Relaxed structures: amorphous Al85Zr15 oxide

A learned potential made each cell by melting and quenching, and DFT then relaxed it at 0 K.

A cell of the glass, with its volume free (Al34O63Zr6), relaxed in r2SCAN+rVV10:
103
Lattice="10.3775 0 0 0 10.3775 0 0 0 10.3775" pbc="T T T"
O 1.302 1.954 0.125
Al 6.587 2.689 0.248
O 7.875 1.428 0.283
Zr 1.157 3.949 0.272
O 7.899 7.638 0.295
Al 3.156 9.891 0.274
Zr 7.049 5.725 0.399
O 2.218 5.766 0.509
Al 9.79 1.65 0.596
O 0.459 7.746 0.635
O 5.121 5.732 0.83
O 6.099 9.962 0.909
Al 3.528 2.241 0.987
O 9.841 3.316 1.252
O 7.227 3.868 1.423
Al 2.023 7.276 1.378
O 3.301 8.474 1.437
O 5.241 2.479 1.47
Al 9.274 7.516 1.463
O 9.49 0.275 1.717
O 2.96 0.693 1.696
O 8.787 5.858 1.697
Al 7.564 0.312 1.799
O 2.613 3.597 1.826
Al 8.755 4.253 2.406
Zr 5.239 8.792 2.614
Al 6.172 3.007 2.926
O 7.44 1.706 2.964
Al 2.843 4.914 2.987
O 2.051 6.55 2.984
O 9.579 8.339 2.974
O 7.146 9.474 3.047
Al 10.355 10.106 3.213
O 6.343 7.152 3.274
Al 2.617 0.541 3.458
O 0.922 1.398 3.533
O 4.55 0.016 3.63
O 9.942 4.423 3.709
O 4.476 5.123 3.675
O 1.613 9.372 3.686
O 7.232 4.237 3.792
O 5.018 2.681 4.255
O 2.154 4.014 4.326
Al 6.208 5.685 4.29
Al 2.251 7.787 4.279
O 4.002 8.049 4.33
Al 0.534 2.99 4.358
Zr 8.033 8.115 4.416
O 9.215 0.012 4.602
Al 8.081 1.427 4.614
O 7.958 6.188 4.987
Al 4.915 1.078 5.058
O 3.055 1.291 5.093
O 9.149 2.687 5.075
Al 8.727 4.509 5.164
Zr 3.917 4.014 5.414
O 6.651 1.128 5.529
O 6.581 8.758 5.726
O 1.702 7.206 5.823
Al 4.797 8.696 5.756
O 5.51 5.304 5.943
O 9.573 8.271 5.941
O 1.032 2.755 6.131
Al 9.76 9.972 6.266
Al 1.972 1.319 6.427
O 10.187 5.228 6.428
O 4.759 10.312 6.498
Al 0.086 7.017 6.762
O 7.971 4.221 6.858
O 2.649 4.978 6.923
Al 6.599 10.298 6.893
O 4.172 7.722 7.011
O 0.846 0.129 7.056
O 8.388 0.163 7.115
O 4.717 3.063 7.083
Al 1.118 4.196 7.073
Al 2.73 6.741 7.36
Zr 6.243 4.549 7.728
O 2.512 1.777 8.028
Al 9.126 4.939 8.096
O 9.075 6.731 8.11
O 1.204 7.394 8.197
O 6.495 8.861 8.405
O 6.575 0.88 8.576
Al 5.003 7.644 8.587
Al 4.081 2.462 8.656
O 0.367 4.258 8.711
O 3.818 6.276 8.816
O 6.409 6.451 8.78
Al 8.363 0.505 8.853
Al 1.169 0.983 8.912
Al 7.929 7.863 8.87
O 9.209 9.187 9.123
O 9.83 1.396 9.161
O 5.645 3.364 9.32
O 7.935 4.522 9.357
Al 0.48 8.496 9.381
O 4.281 8.977 9.533
Al 5.581 10.177 9.589
O 1.616 9.824 9.704
O 3.235 3.591 9.833
O 4.155 1.082 9.895
Al 3.79 5.268 10.204

A cell of the glass, with its volume free (Al34O63Zr6), relaxed in r2SCAN+rVV10:
103
Lattice="10.4338 0 0 0 10.4338 0 0 0 10.4338" pbc="T T T"
O 4.327 2.44 0.15
Al 9.537 0.896 0.222
O 0.439 4.956 0.325
O 9.318 2.759 0.619
O 1.102 7.593 0.607
O 8.003 5.516 0.705
Al 9.733 6.283 0.7
Al 2.864 7.544 0.766
O 3.051 5.797 1.016
O 1.76 1.259 1.106
O 5.867 6.917 1.438
O 8.975 7.808 1.433
Al 4.73 5.463 1.545
Al 10.222 9.082 1.618
Al 5.059 2.376 1.71
Zr 7.859 3.516 1.738
O 6.556 9.454 1.684
Al 1.522 5.214 1.791
O 5.697 3.969 1.934
O 6.658 1.712 2.007
O 9.529 0.271 2.069
O 3.577 8.32 2.211
O 1.513 3.627 2.541
O 10.02 5.667 2.532
Al 5.306 8.45 2.518
Al 2.024 1.834 2.709
Zr 7.712 6.774 2.728
O 3.802 2.11 2.859
Al 6.741 0.275 3.019
O 0.671 8.481 3.01
O 9.055 2.788 3.26
O 7.455 4.923 3.343
O 4.332 5.434 3.351
O 1.83 6.193 3.356
O 5.171 10.087 3.63
O 2.495 0.205 3.701
Al 9.526 1.012 3.729
Al 0.138 3.614 3.681
Al 0.189 6.876 3.787
O 6.237 7.738 3.856
Zr 2.456 8.553 3.977
O 0.807 1.911 4.113
Al 4.169 0.988 4.226
Zr 5.629 4.296 4.3
O 8.962 7.376 4.253
O 7.793 0.723 4.364
O 5.596 2.157 4.693
O 10.199 10.301 4.919
O 3.788 7.378 5.04
O 0.277 4.419 5.204
Zr 2.758 5.607 5.181
Al 1.579 0.614 5.337
O 1.061 7.323 5.349
O 3.928 3.934 5.486
Al 5.525 7.616 5.564
Al 7.256 1.972 5.708
O 3.355 1.327 5.797
O 5.809 5.875 5.806
O 7.14 3.758 5.858
O 2.382 9.43 5.881
Al 8.741 7.588 5.953
O 9.074 2.001 6.313
Al 4.568 2.48 6.442
O 7.136 8.062 6.354
Al 9.389 0.107 6.564
Al 10.202 3.424 6.598
O 8.799 5.954 6.588
Al 1.005 8.607 6.617
Al 7.13 5.249 6.732
O 9.704 8.665 6.918
O 0.709 0.28 7.031
O 6.069 1.669 7.067
O 1.4 2.801 7.059
O 2.354 5.491 7.134
O 4.973 8.648 7.056
O 7.841 10.389 7.51
Al 6.636 9.004 7.786
Al 2.5 3.976 7.917
O 4.179 3.36 8.004
Al 1.256 1.419 8.167
O 9.894 4.164 8.26
Al 9.073 5.704 8.309
O 1.652 8.408 8.256
Zr 3.577 9.335 8.322
O 7.291 5.512 8.49
Al 6.918 1.179 8.646
O 2.747 0.753 8.873
O 5.714 10.203 9.05
O 10.394 1.679 9.262
Al 5.239 3.543 9.429
O 9.703 6.915 9.36
O 6.899 8.013 9.424
O 6.757 2.745 9.465
O 1.928 3.273 9.488
Al 0.429 8.249 9.5
Al 0.09 3.438 9.851
O 3.751 8.325 9.93
Al 6.653 6.287 10.04
O 7.912 0.425 10.09
O 5.256 5.163 10.148
Al 2.717 1.867 10.27
O 10.328 9.682 10.346
Al 6.815 9.533 10.379

A cell of the glass, with its volume free (Al34O63Zr6), relaxed in r2SCAN+rVV10:
103
Lattice="10.3984 0 0 0 10.3984 0 0 0 10.3984" pbc="T T T"
O 0.827 9.828 0
Al 1.434 1.059 0.182
O 7.918 3.103 0.441
Al 7.385 4.922 0.534
O 9.712 8.067 0.555
O 5.84 1.218 0.712
Al 3.362 6.392 0.654
O 6.964 6.865 0.755
O 0.853 4.041 0.921
O 3.914 9.753 0.921
O 9.651 1.102 1.13
Al 9.632 9.748 1.108
O 7.715 9.501 1.253
O 5.983 4.293 1.403
Al 4.116 1.056 1.461
Al 6.629 2.607 1.475
O 8.766 5.207 1.578
Al 9.342 6.833 1.686
O 1.722 1.611 1.847
O 3.336 5.035 1.774
O 2.989 7.551 1.896
Al 2.257 3.463 1.963
Al 6.967 8.101 2.043
O 3.914 2.704 2.087
O 0.458 6.298 2.301
Al 10.209 4.475 2.461
Al 3.927 8.946 2.562
Al 0.168 1.249 2.773
O 10.274 9.775 2.832
O 9.714 2.805 2.921
O 5.514 8.121 2.983
O 4.219 0.307 3.121
O 8.394 7.62 3.055
O 6.398 2.503 3.21
Zr 4.936 4.227 3.15
O 1.498 4.222 3.421
Zr 2.052 6.34 3.496
O 7.848 0.008 3.882
Al 8.999 9.181 3.902
O 6.392 5.537 4.127
O 9.414 4.856 4.162
O 3.294 8.287 4.183
O 3.864 5.584 4.329
Al 7.202 1.477 4.402
Al 4.267 1.297 4.593
O 0.603 1.505 4.568
Al 9.973 3.056 4.668
O 4.182 3.081 4.875
Zr 5.096 7.119 4.881
Zr 8.178 6.037 5.009
O 0.972 6.785 5.112
O 8.346 2.462 5.304
O 5.802 1 5.43
O 3.082 0.455 5.547
O 9.136 8.413 5.48
O 6.818 7.622 5.711
Al 2.906 9.125 5.668
Al 1.276 0.817 6.07
O 1.243 9.374 6.134
Al 3.874 4.231 6.203
O 10.395 3.703 6.288
Al 0.23 7.907 6.358
O 4.013 8.028 6.549
O 2.543 5.247 6.567
O 7.603 4.803 6.783
Al 0.776 5.32 6.791
O 5.033 5.524 6.844
O 9.506 6.285 6.785
Al 8.344 3.144 6.92
Al 7.869 8.43 6.874
Al 6.134 0.915 7.148
O 10.129 1.126 7.102
O 7.488 10.134 7.16
O 2.05 1.949 7.311
O 6.739 2.537 7.533
O 1.28 7.068 7.614
O 4.344 3.392 7.818
Al 6.039 4.249 7.794
Al 0.469 2.733 7.895
Zr 3.318 6.717 7.923
Al 9.071 0.086 7.964
O 9.701 8.812 7.955
O 4.691 0.539 8.127
Al 8.412 5.831 8.221
Al 3.505 1.903 8.285
O 7.43 7.382 8.256
O 1.116 4.355 8.365
O 9.115 3.18 8.485
O 2.835 8.639 8.913
O 6.913 5.111 9.187
Zr 0.739 8.061 9.42
O 8.259 0.616 9.452
O 0.48 1.995 9.528
O 9.693 6.011 9.466
Al 4.071 9.767 9.522
Al 6.239 7.292 9.58
O 4.554 6.601 9.685
O 5.816 9.086 9.651
Al 0.696 5.021 9.883
O 3.138 1.267 9.952
O 1.95 6.329 9.981
Al 9.162 2.142 10.071
Al 6.87 10.343 10.38
